Relaxed point defects in GaZn2O3F (P41)

Each is one defect in a periodic cell, named by the atoms that it adds and removes. Nearby atoms may have rearranged, and its site needn't be the most stable one. Unless it was free, the lattice is the bulk crystal's, which may come from another functional.

One interstitial H atom (F16Ga16HO48Zn32, charge +1), loosely relaxed in r2SCAN:
113
Lattice="-11.9483 0 0 0 -11.9483 0 -5.9741 -5.9741 8.5387" pbc="T T T"
Ga -11.87 -10.522 0.022
Ga -5.924 -10.528 0.023
O -10.487 -9.169 0.012
O -4.531 -9.173 0.01
Ga -11.876 -4.56 0.002
O -10.485 -3.197 0.001
O -7.425 -11.771 0.14
O -1.449 -11.737 0.145
O -7.434 -5.801 0.15
O -1.453 -5.78 0.115
Zn -3.067 -4.552 0.126
Zn -9.033 -10.53 0.176
Zn -3.075 -10.522 0.184
Zn -9.043 -4.568 0.182
Zn -10.673 -7.515 0.959
Zn -4.698 -7.514 0.967
Zn -4.741 -1.553 0.978
Zn -10.659 -1.549 0.975
O -5.994 -4.495 1.942
O -11.985 -10.496 1.983
O -6.018 -10.498 1.981
O -11.979 -4.524 1.968
F -8.919 -13.346 2.105
F -2.959 -13.346 2.056
Ga -13.367 -11.872 2.147
F -8.924 -7.37 2.12
F -2.932 -7.357 2.085
Ga -13.366 -5.883 2.121
Ga -7.368 -5.885 2.146
O -2.787 -4.497 2.098
Ga -7.392 -11.872 2.154
O -8.751 -10.483 2.152
O -2.779 -10.48 2.151
O -8.748 -4.521 2.155
O -12.13 -13.388 2.257
O -6.167 -13.393 2.272
Zn -13.36 -9.022 2.295
Zn -7.38 -9.028 2.31
O -12.118 -7.399 2.269
O -6.151 -7.406 2.273
Zn -7.405 -3.051 2.311
Zn -13.368 -3.048 2.28
Zn -10.405 -10.724 3.085
Zn -4.435 -10.674 3.105
Zn -10.405 -4.696 3.111
Zn -4.42 -4.68 3.094
O -13.425 -12.006 4.091
O -7.438 -11.979 4.114
O -13.392 -5.984 4.091
O -7.42 -6.004 4.12
F -10.567 -14.912 4.242
F -4.589 -14.882 4.225
F -4.581 -8.897 4.218
O -13.43 -14.726 4.252
O -7.446 -14.72 4.282
Ga -12.044 -13.37 4.274
Ga -6.063 -13.351 4.287
F -10.533 -8.923 4.267
O -13.397 -8.734 4.274
O -7.455 -8.722 4.299
Zn -8.897 -7.395 4.347
Ga -6.032 -7.366 4.27
Ga -12.038 -7.346 4.253
Zn -14.894 -13.38 4.434
Zn -8.905 -13.365 4.444
O -10.528 -12.145 4.407
O -4.547 -12.125 4.4
Zn -14.87 -7.375 4.416
O -10.455 -6.183 4.447
O -4.52 -6.127 4.389
Zn -13.332 -10.423 5.19
Zn -7.269 -10.396 5.24
Zn -13.252 -4.407 5.236
Zn -7.249 -4.415 5.246
O -11.939 -13.433 6.239
O -5.957 -13.398 6.244
O -11.901 -7.421 6.226
O -5.887 -7.42 6.215
F -9.105 -10.516 6.311
O -15.163 -13.399 6.41
O -9.192 -13.416 6.419
Ga -10.578 -12.061 6.415
Ga -4.59 -12.021 6.41
F -15.025 -10.537 6.354
Zn -10.792 -9.05 6.361
O -15.127 -7.415 6.394
Ga -10.583 -6.013 6.428
Ga -4.537 -6.023 6.404
F -14.989 -4.563 6.373
F -9.035 -4.632 6.367
O -11.807 -16.478 6.541
O -5.802 -16.481 6.545
O -11.906 -10.614 6.529
O -5.814 -10.495 6.535
Zn -16.522 -14.857 6.578
Zn -10.552 -14.878 6.576
Zn -16.479 -8.895 6.565
O -9.129 -7.457 6.603
Zn -13.515 -13.224 7.378
Zn -7.534 -13.229 7.376
H -9.438 -7.95 7.404
Zn -13.499 -7.244 7.383
Zn -7.318 -7.191 7.421
O -16.485 -11.91 8.371
O -10.515 -11.896 8.368
O -10.465 -9.109 8.389
O -16.483 -5.939 8.375
O -10.524 -5.938 8.375
F -13.357 -14.98 8.519
F -7.377 -14.974 8.513
Ga -11.894 -10.541 8.535
F -13.324 -9.008 8.485
F -7.37 -8.98 8.477

One interstitial H atom (F16Ga16HO48Zn32, charge -1), relaxed in r2SCAN:
113
Lattice="-11.9483 0 0 0 -11.9483 0 -5.9741 -5.9741 8.5387" pbc="T T T"
Ga -5.884 -10.548 0.015
O -4.519 -9.174 0.019
Ga -5.892 -4.561 0.018
Ga -11.858 -4.549 0.028
O -10.46 -3.196 0.003
O -4.509 -3.189 0.012
O -7.396 -11.788 0.146
O -7.402 -5.798 0.142
O -1.405 -11.873 0.156
Zn -9.028 -10.535 0.161
Zn -3.013 -10.521 0.158
O -1.427 -5.723 0.159
Zn -9.009 -4.559 0.183
Zn -3.042 -4.542 0.195
H -1.779 -8.182 0.681
Zn -10.658 -7.533 0.961
Zn -4.654 -7.514 0.984
Zn -10.654 -1.555 0.983
Zn -4.673 -1.535 0.987
O -11.987 -10.475 1.915
O -6.003 -10.512 1.978
O -11.947 -4.469 1.995
O -5.984 -4.531 1.984
F -8.891 -13.357 2.111
F -2.932 -13.35 2.131
Ga -13.334 -11.858 2.149
O -8.745 -10.501 2.135
O -2.774 -10.523 2.131
Zn -13.36 -8.934 2.123
F -8.882 -7.383 2.083
Ga -7.373 -11.889 2.154
Ga -13.325 -5.851 2.161
Ga -7.358 -5.906 2.162
O -8.726 -4.523 2.157
O -2.75 -4.45 2.169
O -12.088 -13.368 2.293
O -6.132 -13.395 2.29
Zn -7.377 -9.038 2.31
O -6.141 -7.426 2.269
O -12.021 -7.304 2.311
F -3.088 -7.147 2.266
Zn -7.36 -3.067 2.335
Zn -13.335 -3.017 2.319
Zn -10.42 -10.668 3.081
Zn -4.415 -10.694 3.104
Zn -10.38 -4.705 3.127
Zn -4.397 -4.711 3.121
O -13.376 -11.972 4.114
O -7.413 -11.982 4.114
O -13.371 -5.985 4.124
O -7.395 -6.007 4.125
F -10.533 -14.867 4.239
F -4.56 -14.876 4.238
F -10.527 -8.929 4.231
F -4.569 -8.939 4.23
O -13.373 -8.755 4.16
O -13.386 -14.699 4.298
O -7.414 -14.731 4.3
Ga -6.05 -13.358 4.327
Ga -11.997 -13.339 4.296
O -7.418 -8.757 4.284
Ga -12.003 -7.375 4.258
Ga -6.027 -7.384 4.281
Zn -14.853 -13.347 4.448
O -10.487 -12.107 4.411
O -4.533 -12.131 4.43
Zn -14.836 -7.408 4.387
Zn -8.87 -7.384 4.443
O -10.483 -6.167 4.408
O -4.503 -6.175 4.399
Zn -8.87 -13.36 4.485
Zn -13.201 -10.361 5.202
Zn -13.2 -4.409 5.245
Zn -7.245 -10.411 5.262
Zn -7.232 -4.423 5.311
O -5.903 -7.452 6.239
O -11.904 -7.435 6.226
F -9.128 -4.619 6.159
O -11.894 -13.392 6.257
O -5.963 -13.394 6.298
O -15.147 -13.413 6.425
O -9.153 -13.386 6.444
Ga -10.517 -12.017 6.431
Ga -4.584 -12.036 6.442
F -14.962 -10.557 6.357
F -9.01 -10.528 6.368
O -15.096 -7.48 6.377
O -9.162 -7.449 6.411
Ga -10.531 -6.052 6.406
Ga -4.488 -6.095 6.388
F -14.894 -4.612 6.414
O -5.644 -4.603 6.443
O -11.771 -10.503 6.54
O -11.771 -16.485 6.557
Zn -16.512 -14.871 6.558
Zn -10.498 -14.872 6.581
O -5.785 -10.503 6.55
Zn -16.477 -8.923 6.556
Zn -10.523 -8.9 6.568
Zn -13.484 -13.221 7.373
Zn -7.5 -7.295 7.355
Zn -13.471 -7.249 7.375
F -7.475 -15.525 7.637
Zn -7.547 -13.394 7.606
O -16.454 -11.904 8.392
O -10.491 -11.895 8.389
O -16.435 -5.972 8.363
O -10.468 -5.936 8.372
Ga -17.853 -16.584 8.465
O -16.503 -15.163 8.529
F -13.36 -14.99 8.507
F -13.331 -9.009 8.509
F -7.344 -8.987 8.515

One interstitial H atom (F16Ga16HO48Zn32, atomic moments summing to 0.7 μB), relaxed in r2SCAN:
113
Lattice="-11.9483 0 0 0 -11.9483 0 -5.9741 -5.9741 8.5387" pbc="T T T"
Ga -11.87 -10.555 0.007
O -10.482 -9.185 0.013
Ga -11.876 -4.585 0.014
Ga -5.901 -4.594 0.012
O -10.492 -3.217 0.01
O -4.515 -3.224 0.005
O -7.404 -11.825 0.135
O -1.437 -11.788 0.134
Zn -9.013 -10.553 0.147
O -7.42 -5.831 0.144
O -1.443 -5.816 0.134
Zn -3.054 -10.545 0.155
Zn -9.03 -4.576 0.176
Zn -3.054 -4.582 0.169
H -7.858 -8.335 0.927
Zn -10.678 -7.531 0.976
Zn -4.697 -7.543 0.969
Zn -10.657 -1.561 0.967
Zn -4.683 -1.569 0.966
O -6.016 -10.509 1.948
O -11.986 -10.515 1.966
O -11.977 -4.549 1.974
O -6.003 -4.544 1.973
F -8.902 -13.362 2.097
F -2.931 -13.367 2.098
Ga -13.356 -11.895 2.138
Ga -7.374 -11.904 2.134
O -8.747 -10.519 2.136
O -2.778 -10.508 2.131
F -2.947 -7.39 2.097
Ga -13.357 -5.92 2.149
O -8.738 -4.501 2.147
O -2.771 -4.533 2.143
F -9.054 -7.22 2.242
Ga -7.388 -5.903 2.167
O -12.117 -13.405 2.261
O -6.134 -13.406 2.268
Zn -13.367 -9.048 2.302
O -12.138 -7.437 2.269
O -6.136 -7.417 2.296
Zn -13.35 -3.076 2.308
Zn -7.371 -3.063 2.309
Zn -7.377 -9.07 2.374
Zn -10.408 -10.683 3.096
Zn -4.435 -10.68 3.091
Zn -10.393 -4.716 3.108
Zn -4.424 -4.711 3.109
O -13.389 -11.991 4.101
O -7.412 -11.992 4.101
O -13.393 -6.023 4.111
O -7.409 -6.016 4.127
F -10.539 -14.893 4.22
F -4.569 -14.893 4.228
F -10.547 -8.934 4.231
F -4.574 -8.927 4.231
O -13.398 -14.735 4.278
O -7.421 -14.733 4.282
Ga -12.014 -13.364 4.268
Ga -6.039 -13.366 4.282
O -13.406 -8.765 4.276
O -7.418 -8.768 4.293
Ga -12.019 -7.395 4.279
Ga -6.038 -7.386 4.302
Zn -14.863 -13.37 4.422
Zn -8.885 -13.375 4.431
O -10.494 -12.135 4.393
O -4.531 -12.128 4.396
Zn -14.861 -7.401 4.44
Zn -8.893 -7.396 4.434
O -10.509 -6.164 4.409
O -4.524 -6.165 4.405
Zn -13.221 -10.414 5.24
Zn -7.247 -10.427 5.257
Zn -13.214 -4.439 5.251
Zn -7.242 -4.432 5.254
O -11.897 -13.403 6.223
O -5.936 -13.405 6.243
O -11.904 -7.454 6.24
O -5.935 -7.433 6.253
F -15.009 -4.615 6.322
O -15.151 -13.407 6.393
O -9.169 -13.428 6.406
Ga -10.53 -12.039 6.409
Ga -4.562 -12.031 6.412
F -14.98 -10.563 6.373
F -9.008 -10.572 6.365
O -15.144 -7.456 6.412
O -9.163 -7.464 6.406
Ga -10.521 -6.08 6.404
Ga -4.555 -6.061 6.415
F -8.984 -4.601 6.381
O -5.787 -16.49 6.545
O -11.772 -10.532 6.541
O -5.793 -10.519 6.543
O -11.721 -4.579 6.498
Zn -16.498 -14.876 6.576
Zn -10.534 -14.889 6.557
Zn -16.507 -8.907 6.577
Zn -10.533 -8.919 6.568
Zn -13.487 -13.214 7.33
Zn -7.52 -13.242 7.374
Zn -13.486 -7.296 7.366
Zn -7.52 -7.269 7.382
F -13.371 -15.196 8.002
O -16.472 -11.928 8.375
O -10.499 -11.937 8.375
O -16.464 -5.951 8.376
O -10.486 -5.967 8.371
Ga -11.873 -16.56 8.51
O -10.511 -15.167 8.536
F -7.377 -15.002 8.494
F -13.343 -9.044 8.499
F -7.372 -9.029 8.504
